Relaxed structures from a DFT study of interstitial Si inside the layer in free-standing monolayer 2H-WS2

They can include metastable forms and reference structures, such as a clean host or a free molecule. Learned potentials proposed many of the starting structures, and made any amorphous part.

A slab (S72SiW36, charge +2), relaxed in r2SCAN+rVV10:
109
Lattice="19.0199 0 0 -9.5099 16.4717 0 0 0 19" pbc="T T F"
S -0.005 2.103 7.686
S -7.693 15.414 7.686
S 7.697 15.422 7.691
S 3.196 1.844 7.934
S 6.355 1.836 7.936
S 9.51 1.832 7.944
S 12.665 1.836 7.938
S 15.823 1.846 7.936
S -1.607 4.597 7.942
S 1.605 4.595 7.941
S 4.768 4.585 7.937
S 7.929 4.577 7.944
S 11.091 4.577 7.945
S 14.251 4.585 7.939
S -3.174 7.327 7.945
S 0 7.321 7.944
S 3.173 7.326 7.943
S 6.342 7.319 7.945
S 9.51 7.315 7.946
S 12.678 7.319 7.946
S 7.923 10.048 7.938
S 11.097 10.048 7.94
S -4.751 10.059 7.945
S -1.584 10.065 7.946
S 1.584 10.066 7.945
S 4.752 10.06 7.944
S -6.332 12.78 7.942
S -3.17 12.809 7.943
S 0 12.809 7.945
S 3.17 12.81 7.942
S 6.335 12.783 7.942
S 9.51 12.778 7.937
S -4.728 15.563 7.94
S -1.578 15.555 7.942
S 1.579 15.556 7.943
S 4.73 15.565 7.941
W 0.007 0.005 8.478
W 3.173 0.012 9.491
W 6.351 0.007 9.503
W 9.51 0.002 9.509
W 12.669 0.007 9.503
W 15.848 0.013 9.493
W 1.599 2.742 9.491
W 7.929 2.749 9.509
W 11.09 2.749 9.51
W 17.419 2.745 9.493
W 4.77 2.753 9.499
W 14.248 2.753 9.501
W 0 5.487 9.503
W 3.182 5.496 9.504
W 6.346 5.491 9.509
W 9.51 5.489 9.512
W 12.673 5.492 9.511
W 15.837 5.496 9.506
W -1.585 8.235 9.51
W 1.586 8.235 9.509
W 4.758 8.233 9.51
W 7.926 8.228 9.51
W 11.094 8.228 9.511
W 14.262 8.233 9.512
W -3.17 10.98 9.509
W 0 10.98 9.51
W 3.171 10.98 9.508
W 6.342 10.967 9.504
W 9.51 10.961 9.502
W 12.679 10.966 9.506
W -4.758 13.727 9.503
W -1.585 13.726 9.508
W 1.586 13.726 9.508
W 4.758 13.727 9.502
W 7.936 13.716 9.493
W 11.087 13.712 9.493
Si 9.507 16.469 10.826
S 3.181 1.836 11.048
S 15.838 1.837 11.05
S 9.511 12.796 11.05
S 6.345 1.834 11.071
S 9.509 1.831 11.075
S 12.673 1.834 11.072
S -1.599 4.579 11.061
S 1.599 4.577 11.059
S 4.762 4.576 11.071
S 7.927 4.575 11.077
S 11.091 4.575 11.077
S 14.257 4.576 11.073
S -3.171 7.322 11.074
S 0.001 7.315 11.071
S 3.172 7.321 11.072
S 6.341 7.318 11.076
S 9.509 7.316 11.078
S 12.678 7.318 11.078
S -4.754 10.063 11.074
S -1.585 10.065 11.074
S 1.586 10.065 11.073
S 4.755 10.063 11.072
S 7.926 10.057 11.073
S 11.093 10.057 11.074
S -6.343 12.797 11.06
S -3.174 12.814 11.071
S 0 12.812 11.073
S 3.175 12.814 11.07
S 6.345 12.798 11.059
S -4.747 15.567 11.058
S -1.584 15.557 11.071
S 1.584 15.557 11.071
S 4.747 15.567 11.058
S 0 2.058 11.308
S -7.728 15.441 11.309
S 7.726 15.441 11.314

A slab (S72SiW36, charge +2, net moment 2 μB), relaxed in r2SCAN+rVV10:
109
Lattice="19.0199 0 0 -9.5099 16.4717 0 0 0 19" pbc="T T F"
S 0.032 2.174 7.734
S -7.621 15.409 7.733
S 7.615 15.369 7.746
S 15.813 1.855 7.94
S 9.515 12.766 7.946
S 6.363 1.84 7.987
S 9.509 1.833 7.997
S 12.653 1.837 7.977
S 3.211 1.852 7.969
S -1.614 4.635 7.964
S 1.62 4.644 7.968
S 4.776 4.59 7.988
S 7.93 4.578 7.999
S 11.087 4.579 7.993
S 14.246 4.593 7.974
S -3.174 7.338 7.984
S 0.003 7.342 7.987
S 3.179 7.336 7.997
S 6.342 7.318 7.999
S 9.509 7.312 7.994
S 12.677 7.319 7.989
S 7.919 10.039 7.98
S 11.1 10.04 7.977
S -4.741 10.053 7.985
S -1.579 10.069 7.994
S 1.585 10.068 7.999
S 4.746 10.052 7.996
S 6.301 12.748 7.969
S -6.301 12.755 7.964
S -3.15 12.802 7.986
S 0.003 12.808 7.998
S 3.152 12.8 7.989
S -4.68 15.551 7.967
S -1.567 15.555 7.995
S 1.569 15.554 7.993
S 4.684 15.554 7.968
W 9.484 16.466 8.274
W 12.66 0.009 9.547
W 15.815 0.013 9.491
W 1.603 2.792 9.505
W 4.774 2.756 9.545
W 14.25 2.753 9.526
W 17.412 2.773 9.491
W 0.002 5.504 9.535
W 15.834 5.507 9.539
W 9.51 10.963 9.53
W 12.687 10.958 9.541
W -7.905 13.691 9.494
W -4.742 13.721 9.535
W 4.743 13.719 9.536
W 7.915 13.687 9.494
W -6.29 16.46 9.505
W 6.361 0.008 9.552
W 9.512 0.004 9.564
W 7.933 2.749 9.563
W 11.09 2.75 9.558
W 3.189 5.503 9.554
W 6.348 5.494 9.565
W 9.511 5.49 9.563
W 12.673 5.494 9.553
W -1.586 8.24 9.556
W 1.587 8.241 9.562
W 4.76 8.234 9.566
W 7.927 8.228 9.56
W 11.095 8.228 9.555
W 14.263 8.234 9.555
W -3.166 10.977 9.556
W 0.002 10.981 9.564
W 3.169 10.979 9.563
W 6.339 10.958 9.55
W -1.578 13.724 9.56
W 1.583 13.726 9.561
Si 0.015 0.006 10.628
S 3.165 1.824 11.067
S 6.344 1.836 11.122
S 9.514 1.834 11.13
S 12.683 1.839 11.112
S 15.854 1.836 11.056
S -1.6 4.58 11.079
S 1.595 4.59 11.094
S 4.763 4.574 11.124
S 7.931 4.577 11.131
S 11.097 4.577 11.126
S 14.261 4.572 11.106
S -3.173 7.322 11.117
S -0.002 7.318 11.117
S 3.173 7.324 11.127
S 6.346 7.32 11.132
S 9.514 7.319 11.127
S 12.679 7.319 11.122
S -4.754 10.061 11.117
S -1.586 10.065 11.125
S 1.586 10.067 11.13
S 4.758 10.064 11.127
S 7.935 10.063 11.116
S 11.092 10.063 11.109
S -6.34 12.793 11.082
S -3.172 12.81 11.116
S 0.002 12.811 11.129
S 3.175 12.814 11.121
S 6.344 12.801 11.087
S 9.519 12.813 11.059
S -4.735 15.558 11.093
S -1.579 15.556 11.125
S 1.586 15.559 11.125
S 4.75 15.566 11.083
S -0.003 2.034 11.265
S -7.747 15.45 11.267
S 7.761 15.462 11.255

A slab (S72SiW36, net moment 2 μB), relaxed in r2SCAN+rVV10:
109
Lattice="19.0199 0 0 -9.5099 16.4717 0 0 0 19" pbc="T T F"
S 0.001 2.179 7.73
S -7.623 15.382 7.73
S 7.624 15.382 7.729
S 3.201 1.847 7.962
S 6.359 1.834 7.982
S 9.51 1.831 7.993
S 12.662 1.834 7.982
S 15.82 1.848 7.961
S -1.612 4.634 7.966
S 1.614 4.634 7.966
S 4.769 4.589 7.982
S 7.93 4.577 7.993
S 11.091 4.578 7.993
S 14.253 4.589 7.982
S -3.173 7.337 7.989
S 0.001 7.34 7.985
S 3.175 7.336 7.989
S 6.341 7.32 7.993
S 9.511 7.315 7.993
S 12.68 7.32 7.993
S 7.92 10.047 7.982
S 11.101 10.047 7.982
S -4.742 10.054 7.989
S -1.581 10.068 7.992
S 1.582 10.068 7.991
S 4.744 10.054 7.988
S -6.302 12.757 7.966
S -3.153 12.801 7.985
S 0.001 12.807 7.991
S 3.154 12.801 7.984
S 6.304 12.757 7.965
S 9.511 12.775 7.961
S -4.689 15.551 7.966
S -1.568 15.552 7.989
S 1.57 15.552 7.988
S 4.691 15.551 7.965
W 0.001 0 8.336
W 6.362 -0.001 9.546
W 12.66 -0.001 9.545
W -1.603 2.785 9.5
W 1.604 2.785 9.501
W 4.767 2.752 9.536
W 14.254 2.752 9.535
W -3.179 5.509 9.546
W 0.001 5.506 9.535
W 3.18 5.509 9.546
W -6.328 10.963 9.546
W 6.33 10.963 9.545
W 9.511 10.967 9.535
W -7.899 13.69 9.5
W -4.741 13.718 9.535
W 4.742 13.718 9.534
W 7.901 13.69 9.499
W -6.295 16.467 9.5
W 6.297 16.468 9.5
W 9.511 0 9.557
W 7.93 2.747 9.555
W 11.091 2.748 9.555
W 6.345 5.492 9.555
W 9.511 5.49 9.558
W 12.676 5.492 9.555
W -4.754 8.235 9.557
W -1.584 8.242 9.555
W 1.586 8.242 9.555
W 4.756 8.235 9.557
W 7.926 8.23 9.555
W 11.095 8.23 9.555
W -3.164 10.977 9.555
W 0.001 10.981 9.557
W 3.165 10.977 9.554
W -1.579 13.723 9.555
W 1.58 13.723 9.554
Si 0.001 0 10.653
S 3.166 1.827 11.061
S 6.34 1.832 11.111
S 9.511 1.831 11.12
S 12.682 1.832 11.11
S 15.855 1.827 11.06
S -1.596 4.589 11.09
S 1.597 4.589 11.09
S 4.758 4.573 11.111
S 7.926 4.575 11.12
S 11.095 4.575 11.12
S 14.264 4.573 11.11
S -3.169 7.325 11.119
S 0.001 7.32 11.113
S 3.171 7.325 11.119
S 6.342 7.32 11.12
S 9.511 7.32 11.12
S 12.679 7.32 11.12
S -4.75 10.063 11.119
S -1.583 10.066 11.121
S 1.585 10.067 11.121
S 4.752 10.063 11.118
S 7.928 10.065 11.11
S 11.093 10.065 11.11
S -6.333 12.794 11.089
S -3.17 12.811 11.113
S 0.001 12.809 11.121
S 3.171 12.811 11.113
S 6.334 12.795 11.089
S 9.51 12.816 11.06
S -4.737 15.559 11.09
S -1.58 15.554 11.119
S 1.582 15.554 11.118
S 4.738 15.559 11.089
S 0.001 2.038 11.271
S -7.744 15.452 11.271
S 7.745 15.452 11.271

A slab (S72SiW36), relaxed in r2SCAN+rVV10:
109
Lattice="19.0199 0 0 -9.5099 16.4717 0 0 0 19" pbc="T T F"
S -0.147 2.341 7.66
S -7.555 15.173 7.66
S 2.986 1.723 7.93
S 6.302 1.802 7.955
S 9.501 1.822 7.99
S 12.672 1.844 8.014
S 15.814 1.869 8.022
S 4.712 4.556 7.955
S 7.907 4.564 7.98
S 11.084 4.577 8.015
S 14.243 4.606 8.035
S -1.655 4.692 8.029
S 1.562 4.705 7.954
S 6.329 7.316 7.99
S 9.507 7.31 8.015
S 12.678 7.319 8.046
S -0.015 7.378 8.023
S 3.166 7.358 7.999
S 11.111 10.031 8.035
S -1.57 10.074 8.043
S 1.599 10.09 8.019
S 4.772 10.086 8.003
S 7.934 10.051 8.014
S -6.273 12.691 8.029
S -3.127 12.768 8.023
S 0.029 12.81 8.019
S 3.207 12.832 8.014
S 6.391 12.837 8.01
S 9.527 12.76 8.022
S -4.653 15.47 7.954
S -1.554 15.533 7.999
S 1.612 15.56 8.003
S 4.804 15.586 8.01
S 8.032 15.617 8.041
S -3.183 7.354 8.053
S -4.732 10.037 8.053
W 0.531 0.306 8.386
W 4.676 2.699 9.484
W 7.887 2.727 9.531
W 1.436 2.867 9.456
W 3.158 5.506 9.54
W 6.306 5.465 9.531
W -6.307 16.28 9.456
W -3.162 16.453 9.54
W 12.699 0.008 9.568
W 15.863 0.065 9.59
W 11.07 2.744 9.568
W 14.24 2.773 9.588
W 17.384 2.829 9.562
W 9.484 5.474 9.565
W 12.656 5.49 9.6
W 15.817 5.536 9.614
W -0.011 5.552 9.575
W 4.76 8.246 9.559
W 7.912 8.214 9.568
W 11.083 8.214 9.6
W 14.261 8.233 9.624
W -1.583 8.26 9.613
W 1.59 8.263 9.58
W 9.522 10.944 9.588
W 12.704 10.928 9.615
W -3.147 10.969 9.613
W 0.024 10.994 9.594
W 3.195 10.998 9.574
W 6.357 10.992 9.568
W 11.143 13.64 9.562
W -4.706 13.685 9.575
W -1.558 13.716 9.58
W 1.613 13.739 9.574
W 7.988 13.704 9.59
W 4.802 13.753 9.569
W 0.012 16.47 9.559
Si 0.132 0.076 10.684
S 3.05 1.76 10.968
S 6.263 1.828 11.071
S 9.469 1.829 11.114
S 12.655 1.835 11.136
S 15.832 1.873 11.137
S 4.715 4.508 11.071
S 7.877 4.547 11.101
S -1.605 4.635 11.15
S 1.584 4.612 11.114
S 11.054 4.561 11.141
S 3.183 7.324 11.12
S 6.319 7.285 11.114
S 9.478 7.291 11.141
S 7.917 10.041 11.136
S 1.618 10.086 11.149
S 4.776 10.072 11.13
S -6.298 12.763 11.15
S 0.034 12.828 11.149
S 3.21 12.833 11.13
S 6.374 12.816 11.134
S 9.538 12.773 11.137
S -4.723 15.536 11.114
S -1.575 15.565 11.12
S 1.602 15.57 11.13
S 4.777 15.582 11.134
S 14.234 4.585 11.17
S -3.17 7.344 11.189
S 12.658 7.307 11.174
S 0.015 7.353 11.161
S 11.088 10.033 11.17
S -4.734 10.053 11.189
S -1.554 10.083 11.175
S -3.134 12.807 11.161
S -0.043 2.097 11.34
S -7.715 15.385 11.339
S 7.867 15.522 11.29

A slab (S72SiW36, charge +1, net moment 1 μB), relaxed in r2SCAN+rVV10:
109
Lattice="19.0199 0 0 -9.5099 16.4717 0 0 0 19" pbc="T T F"
S 0.042 2.128 7.7
S -7.65 15.442 7.702
S 7.64 15.388 7.724
S 15.823 1.848 7.931
S -1.602 4.604 7.943
S 14.252 4.585 7.946
S -3.171 7.33 7.95
S 11.097 10.049 7.947
S -4.747 10.059 7.95
S -6.323 12.781 7.943
S 9.512 12.777 7.933
S -4.705 15.562 7.95
S 3.206 1.85 7.963
S 6.356 1.839 7.965
S 9.508 1.831 7.968
S 12.66 1.833 7.953
S 1.616 4.617 7.95
S 4.771 4.585 7.965
S 7.929 4.577 7.97
S 11.089 4.576 7.961
S 0.004 7.328 7.955
S 3.177 7.329 7.966
S 6.341 7.318 7.969
S 9.508 7.314 7.962
S 12.678 7.319 7.955
S 7.918 10.046 7.954
S -1.581 10.068 7.957
S 1.585 10.066 7.964
S 4.747 10.055 7.965
S -3.161 12.81 7.955
S 0.001 12.81 7.963
S 3.16 12.804 7.961
S 6.314 12.762 7.95
S -1.574 15.557 7.966
S 1.572 15.554 7.964
S 4.702 15.557 7.95
W 9.483 16.46 8.411
W 6.356 0.005 9.527
W 9.511 0.002 9.533
W 12.662 0.004 9.522
W 15.82 0.016 9.487
W 7.932 2.749 9.535
W 11.092 2.749 9.527
W 1.601 2.777 9.501
W 4.775 2.756 9.528
W 14.252 2.751 9.505
W 17.421 2.751 9.486
W 0.004 5.494 9.511
W 3.183 5.501 9.528
W 6.347 5.493 9.535
W 9.512 5.491 9.53
W 12.676 5.492 9.52
W 15.842 5.501 9.508
W -4.755 8.235 9.517
W -1.585 8.237 9.518
W 1.585 8.238 9.527
W 4.758 8.234 9.534
W 7.927 8.23 9.528
W 11.095 8.23 9.52
W -3.168 10.979 9.518
W 0 10.98 9.526
W 3.167 10.978 9.529
W 6.335 10.962 9.523
W 9.509 10.965 9.506
W 12.685 10.968 9.509
W -4.75 13.727 9.511
W -1.582 13.724 9.526
W 1.582 13.724 9.529
W 4.747 13.721 9.516
W 7.923 13.691 9.487
W 11.095 13.71 9.487
W -6.305 16.468 9.502
Si 0.029 0.015 10.742
S 15.848 1.838 11.046
S 9.516 12.805 11.046
S 3.174 1.831 11.06
S 6.348 1.834 11.098
S 9.515 1.832 11.097
S 12.681 1.837 11.085
S -1.599 4.578 11.058
S 1.596 4.592 11.078
S 4.763 4.579 11.098
S 7.932 4.578 11.099
S 11.099 4.579 11.091
S 14.264 4.576 11.076
S -3.171 7.321 11.079
S -0.004 7.317 11.083
S 3.17 7.326 11.094
S 6.345 7.322 11.098
S 9.515 7.321 11.092
S 12.682 7.321 11.084
S -4.754 10.063 11.08
S -1.588 10.064 11.085
S 1.582 10.065 11.093
S 4.753 10.064 11.095
S 7.932 10.062 11.086
S 11.096 10.063 11.077
S -6.344 12.796 11.059
S -3.175 12.809 11.082
S -0.002 12.808 11.092
S 3.171 12.811 11.09
S 6.339 12.797 11.07
S -4.734 15.557 11.077
S -1.58 15.553 11.094
S 1.583 15.555 11.094
S 4.744 15.563 11.069
S 0 2.057 11.298
S -7.727 15.441 11.3
S 7.749 15.454 11.262

A slab (S72SiW36, charge +1, net moment 3 μB), relaxed in r2SCAN+rVV10:
109
Lattice="19.0199 0 0 -9.5099 16.4717 0 0 0 19" pbc="T T F"
S 0.001 2.2 7.746
S -7.604 15.372 7.746
S 7.606 15.372 7.746
S 6.365 1.836 7.989
S 9.511 1.832 8.004
S 12.657 1.836 7.989
S 3.207 1.851 7.956
S 15.815 1.851 7.956
S 4.773 4.593 7.989
S 7.932 4.579 8.004
S 11.09 4.579 8.004
S 14.249 4.593 7.989
S -1.617 4.652 7.971
S 1.619 4.652 7.971
S -3.174 7.34 8.001
S 0.001 7.348 7.996
S 3.177 7.341 8.001
S 6.343 7.32 8.004
S 9.511 7.314 8.004
S 12.68 7.32 8.004
S 7.92 10.042 7.989
S 11.103 10.042 7.989
S -4.739 10.051 8.001
S -1.579 10.068 8.008
S 1.582 10.068 8.008
S 4.742 10.051 8.001
S -6.289 12.745 7.971
S 6.291 12.745 7.971
S -3.145 12.797 7.996
S 0.001 12.806 8.008
S 3.147 12.797 7.996
S 9.511 12.77 7.956
S -4.671 15.547 7.971
S 4.674 15.547 7.971
S -1.564 15.551 8.001
S 1.566 15.551 8.001
W 0.001 0 8.248
W -1.601 2.792 9.493
W 1.603 2.792 9.493
W 4.769 2.753 9.538
W 14.253 2.753 9.538
W 0.001 5.512 9.542
W 9.511 10.966 9.538
W -7.892 13.688 9.493
W -4.735 13.715 9.542
W 4.737 13.715 9.542
W 7.894 13.688 9.493
W -6.29 16.463 9.493
W 6.292 16.463 9.493
W 6.366 0.004 9.555
W 9.511 0.003 9.571
W 12.657 0.004 9.555
W 7.931 2.749 9.566
W 11.091 2.749 9.566
W 3.187 5.51 9.555
W 6.347 5.493 9.566
W 9.511 5.49 9.571
W 12.675 5.493 9.566
W 15.836 5.51 9.555
W -1.585 8.242 9.57
W 1.587 8.242 9.57
W 4.759 8.234 9.571
W 7.927 8.23 9.566
W 11.095 8.23 9.566
W 14.264 8.234 9.571
W -3.163 10.977 9.57
W 0.001 10.981 9.575
W 3.166 10.977 9.57
W 6.332 10.958 9.555
W 12.69 10.958 9.555
W -1.578 13.724 9.57
W 1.58 13.724 9.57
Si 0.001 0 10.588
S 3.162 1.824 11.055
S 6.338 1.836 11.12
S 9.511 1.834 11.134
S 12.684 1.836 11.12
S 15.861 1.824 11.056
S -1.595 4.587 11.091
S 1.597 4.587 11.091
S 4.759 4.57 11.12
S 7.927 4.576 11.134
S 11.095 4.576 11.134
S 14.263 4.569 11.12
S -3.171 7.324 11.133
S 0.001 7.32 11.128
S 3.174 7.324 11.133
S 6.345 7.319 11.135
S 9.511 7.32 11.134
S 12.678 7.319 11.135
S -4.752 10.062 11.133
S -1.584 10.066 11.139
S 1.586 10.066 11.139
S 4.755 10.062 11.133
S 7.933 10.066 11.12
S 11.09 10.066 11.12
S -6.335 12.796 11.091
S -3.17 12.812 11.128
S 0.001 12.811 11.139
S 3.172 12.812 11.128
S 6.337 12.796 11.091
S 9.511 12.822 11.055
S -4.738 15.56 11.091
S -1.58 15.557 11.133
S 1.583 15.557 11.133
S 4.741 15.56 11.091
S 0.001 2.027 11.254
S -7.753 15.458 11.254
S 7.755 15.458 11.254

A slab (S72SiW36, charge +2), relaxed in HSE06:
109
Lattice="18.9535 0 0 -9.4768 16.4142 0 0 0 19" pbc="T T F"
S -0.001 2.079 7.685
S -7.678 15.373 7.685
S 7.678 15.375 7.685
S 3.182 1.837 7.934
S 6.331 1.828 7.93
S 9.476 1.825 7.935
S 12.622 1.829 7.93
S 15.771 1.837 7.934
S -1.598 4.572 7.939
S 1.597 4.572 7.939
S 4.749 4.568 7.931
S 7.901 4.561 7.935
S 11.052 4.561 7.935
S 14.204 4.568 7.931
S -3.162 7.299 7.936
S 0 7.293 7.936
S 3.161 7.299 7.936
S 6.319 7.294 7.936
S 9.476 7.291 7.935
S 12.634 7.294 7.936
S -4.736 10.026 7.936
S -1.58 10.03 7.937
S 1.579 10.031 7.937
S 4.736 10.026 7.936
S 7.895 10.016 7.931
S 11.058 10.016 7.931
S -6.317 12.744 7.939
S 6.317 12.744 7.939
S 9.476 12.739 7.935
S -3.161 12.767 7.935
S 0 12.766 7.936
S 3.161 12.767 7.935
S -4.72 15.511 7.938
S -1.575 15.502 7.935
S 1.574 15.502 7.935
S 4.719 15.512 7.939
W 0.001 0.001 8.53
W 3.155 0.013 9.488
W 6.327 0.007 9.493
W 9.476 0.002 9.496
W 12.626 0.007 9.493
W 15.799 0.013 9.489
W 1.589 2.726 9.488
W 4.753 2.744 9.489
W 7.901 2.739 9.496
W 11.052 2.739 9.496
W 14.2 2.744 9.49
W 17.363 2.726 9.489
W 0 5.467 9.494
W 3.17 5.476 9.493
W 6.323 5.473 9.496
W 9.476 5.471 9.497
W 12.63 5.473 9.496
W 15.783 5.476 9.494
W -1.58 8.206 9.496
W 1.579 8.206 9.496
W 4.74 8.205 9.497
W 7.898 8.201 9.496
W 11.055 8.201 9.496
W 14.213 8.205 9.497
W -3.16 10.943 9.496
W 0 10.942 9.496
W 3.16 10.943 9.495
W 6.319 10.93 9.493
W 9.476 10.925 9.49
W 12.634 10.93 9.494
W -4.742 13.68 9.493
W -1.581 13.679 9.495
W 1.58 13.679 9.495
W 4.742 13.68 9.493
W 7.91 13.675 9.489
W 11.043 13.674 9.489
Si 9.475 16.413 10.88
S 3.174 1.832 11.037
S 15.779 1.832 11.037
S -1.593 4.562 11.046
S 1.593 4.561 11.046
S 9.477 12.749 11.038
S -6.322 12.753 11.046
S 6.322 12.754 11.046
S -4.73 15.512 11.045
S 4.73 15.512 11.045
S 6.324 1.828 11.055
S 9.476 1.825 11.057
S 12.628 1.828 11.056
S 4.746 4.562 11.056
S 7.9 4.56 11.058
S 11.053 4.56 11.058
S 14.207 4.562 11.056
S -3.161 7.297 11.056
S 0 7.291 11.055
S 3.16 7.296 11.055
S 6.319 7.294 11.058
S 9.476 7.291 11.058
S 12.634 7.294 11.058
S -4.738 10.029 11.055
S -1.58 10.031 11.055
S 1.58 10.031 11.055
S 4.737 10.029 11.055
S 7.898 10.022 11.056
S 11.055 10.022 11.056
S -3.163 12.768 11.055
S 0 12.767 11.055
S 3.162 12.768 11.055
S -1.578 15.502 11.054
S 1.577 15.502 11.055
S 0 2.065 11.313
S -7.688 15.38 11.314
S 7.686 15.38 11.315

A slab (S72SiW36, charge +2, net moment 2 μB), relaxed in HSE06:
109
Lattice="18.9535 0 0 -9.4768 16.4142 0 0 0 19" pbc="T T F"
S 0.041 2.17 7.732
S 7.578 15.305 7.739
S -7.603 15.366 7.744
S 15.755 1.848 7.938
S 9.479 12.721 7.949
S 3.201 1.847 7.974
S 6.339 1.834 7.991
S 9.474 1.826 7.999
S 12.607 1.829 7.978
S -1.606 4.615 7.964
S 1.615 4.627 7.972
S 4.758 4.575 7.993
S 7.901 4.563 8.002
S 11.046 4.563 7.993
S 14.196 4.577 7.973
S -3.163 7.313 7.984
S 0.003 7.317 7.988
S 3.167 7.31 8.001
S 6.318 7.293 8.003
S 9.473 7.287 7.996
S 12.632 7.294 7.989
S -4.727 10.02 7.985
S -1.575 10.034 7.995
S 1.578 10.033 8.001
S 4.727 10.017 8
S 7.888 10.004 7.983
S 11.059 10.007 7.977
S -6.284 12.717 7.966
S 6.276 12.703 7.973
S -3.141 12.759 7.988
S 0.001 12.764 8
S 3.14 12.755 7.991
S -4.668 15.499 7.972
S -1.564 15.501 7.997
S 1.561 15.499 7.995
S 4.666 15.499 7.97
W 18.907 -0.001 8.299
W 12.614 0.008 9.544
W 15.763 0.012 9.486
W 4.756 2.747 9.545
W 14.2 2.743 9.52
W 1.595 2.782 9.503
W 17.353 2.755 9.485
W 0.001 5.485 9.532
W 12.629 5.474 9.548
W 15.779 5.487 9.533
W 14.212 8.205 9.549
W 6.315 10.92 9.55
W 9.475 10.925 9.528
W 12.641 10.923 9.536
W 7.885 13.643 9.491
W 11.07 13.649 9.493
W -4.728 13.674 9.533
W 4.724 13.671 9.535
W -6.272 16.404 9.506
W 6.337 0.008 9.551
W 9.477 0.004 9.562
W 7.903 2.74 9.562
W 11.051 2.741 9.554
W 3.176 5.485 9.554
W 6.324 5.475 9.564
W 9.477 5.472 9.561
W -1.581 8.211 9.551
W 1.579 8.212 9.56
W 4.742 8.206 9.566
W 7.898 8.2 9.559
W 11.055 8.2 9.551
W -3.157 10.94 9.551
W 0 10.943 9.561
W 3.156 10.941 9.562
W -1.576 13.677 9.558
W 1.576 13.678 9.559
Si 0.014 0.005 10.654
S 15.797 1.829 11.045
S 3.153 1.82 11.061
S 6.321 1.829 11.117
S 9.481 1.828 11.122
S 12.639 1.833 11.103
S -1.596 4.56 11.069
S 1.587 4.575 11.089
S 4.745 4.559 11.12
S 7.903 4.562 11.125
S 11.058 4.562 11.117
S 14.212 4.556 11.096
S -3.163 7.295 11.107
S -0.005 7.292 11.11
S 3.16 7.299 11.122
S 6.323 7.296 11.126
S 9.481 7.295 11.119
S 12.635 7.294 11.112
S -4.74 10.027 11.108
S -1.583 10.029 11.116
S 1.577 10.032 11.123
S 4.738 10.03 11.122
S 7.906 10.028 11.11
S 11.053 10.029 11.101
S -6.322 12.75 11.074
S -3.163 12.765 11.109
S -0.001 12.766 11.122
S 3.162 12.77 11.115
S 6.32 12.758 11.081
S 9.483 12.768 11.051
S -4.72 15.503 11.088
S -1.575 15.502 11.119
S 1.579 15.505 11.118
S 4.734 15.513 11.076
S -0.006 2.038 11.264
S -7.712 15.391 11.268
S 7.722 15.403 11.254

A slab (S72SiW36, charge +1, net moment 3 μB), relaxed in HSE06:
109
Lattice="18.9535 0 0 -9.4768 16.4142 0 0 0 19" pbc="T T F"
S 0 2.2 7.749
S -7.571 15.314 7.749
S 7.571 15.314 7.749
S 3.196 1.845 7.96
S 6.342 1.829 7.994
S 9.477 1.825 8.01
S 12.612 1.829 7.995
S 15.758 1.845 7.961
S -1.612 4.635 7.977
S 1.612 4.635 7.977
S 4.756 4.578 7.994
S 7.903 4.563 8.01
S 11.051 4.563 8.01
S 14.199 4.578 7.995
S -3.164 7.315 8.007
S 0 7.323 8.002
S 3.164 7.315 8.007
S 6.319 7.294 8.01
S 9.477 7.288 8.01
S 12.635 7.294 8.01
S -4.723 10.016 8.007
S -1.575 10.033 8.014
S 1.575 10.033 8.014
S 4.724 10.016 8.007
S 7.89 10.007 7.994
S 11.064 10.007 7.994
S -6.268 12.701 7.976
S 6.269 12.701 7.977
S 9.477 12.724 7.96
S -3.135 12.753 8.002
S 0 12.761 8.014
S 3.135 12.753 8.002
S -4.656 15.492 7.977
S -1.559 15.497 8.007
S 1.56 15.497 8.007
S 4.657 15.492 7.977
W 0 0 8.256
W 4.752 2.743 9.539
W 14.202 2.743 9.539
W -1.595 2.78 9.493
W 1.595 2.78 9.493
W 0 5.493 9.543
W 9.477 10.927 9.538
W -7.866 13.642 9.493
W 7.867 13.642 9.493
W -4.719 13.668 9.543
W 4.72 13.667 9.543
W -6.271 16.405 9.493
W 6.272 16.405 9.493
W 6.342 0.003 9.556
W 9.477 0.002 9.572
W 12.612 0.003 9.556
W 7.902 2.739 9.568
W 11.052 2.739 9.568
W 3.174 5.49 9.556
W 6.324 5.474 9.568
W 9.477 5.471 9.572
W 12.63 5.474 9.568
W 15.78 5.49 9.557
W -1.58 8.213 9.571
W 1.58 8.213 9.571
W 4.741 8.206 9.572
W 7.898 8.201 9.568
W 11.056 8.201 9.568
W 14.213 8.206 9.572
W -3.153 10.939 9.571
W 0 10.943 9.577
W 3.154 10.939 9.571
W 6.309 10.92 9.556
W 12.645 10.92 9.556
W -1.573 13.676 9.571
W 1.574 13.676 9.571
Si 0 0 10.597
S 3.149 1.818 11.05
S 9.477 12.778 11.05
S 6.314 1.829 11.116
S 9.477 1.828 11.131
S 12.64 1.829 11.117
S 15.805 1.818 11.05
S -1.59 4.569 11.088
S 1.591 4.569 11.087
S 4.742 4.553 11.117
S 7.898 4.56 11.13
S 11.056 4.56 11.13
S 14.212 4.553 11.117
S -3.161 7.298 11.129
S 0 7.294 11.125
S 3.161 7.298 11.129
S 6.321 7.293 11.131
S 9.477 7.294 11.13
S 12.633 7.293 11.131
S -4.737 10.028 11.129
S -1.579 10.031 11.135
S 1.58 10.031 11.135
S 4.738 10.028 11.129
S 7.904 10.031 11.116
S 11.05 10.031 11.116
S -6.315 12.753 11.087
S -3.16 12.767 11.125
S 0 12.766 11.135
S 3.161 12.767 11.125
S 6.315 12.753 11.087
S -4.725 15.507 11.087
S -1.576 15.503 11.129
S 1.576 15.503 11.129
S 4.725 15.507 11.087
S 0 2.028 11.251
S -7.72 15.4 11.251
S 7.721 15.4 11.251
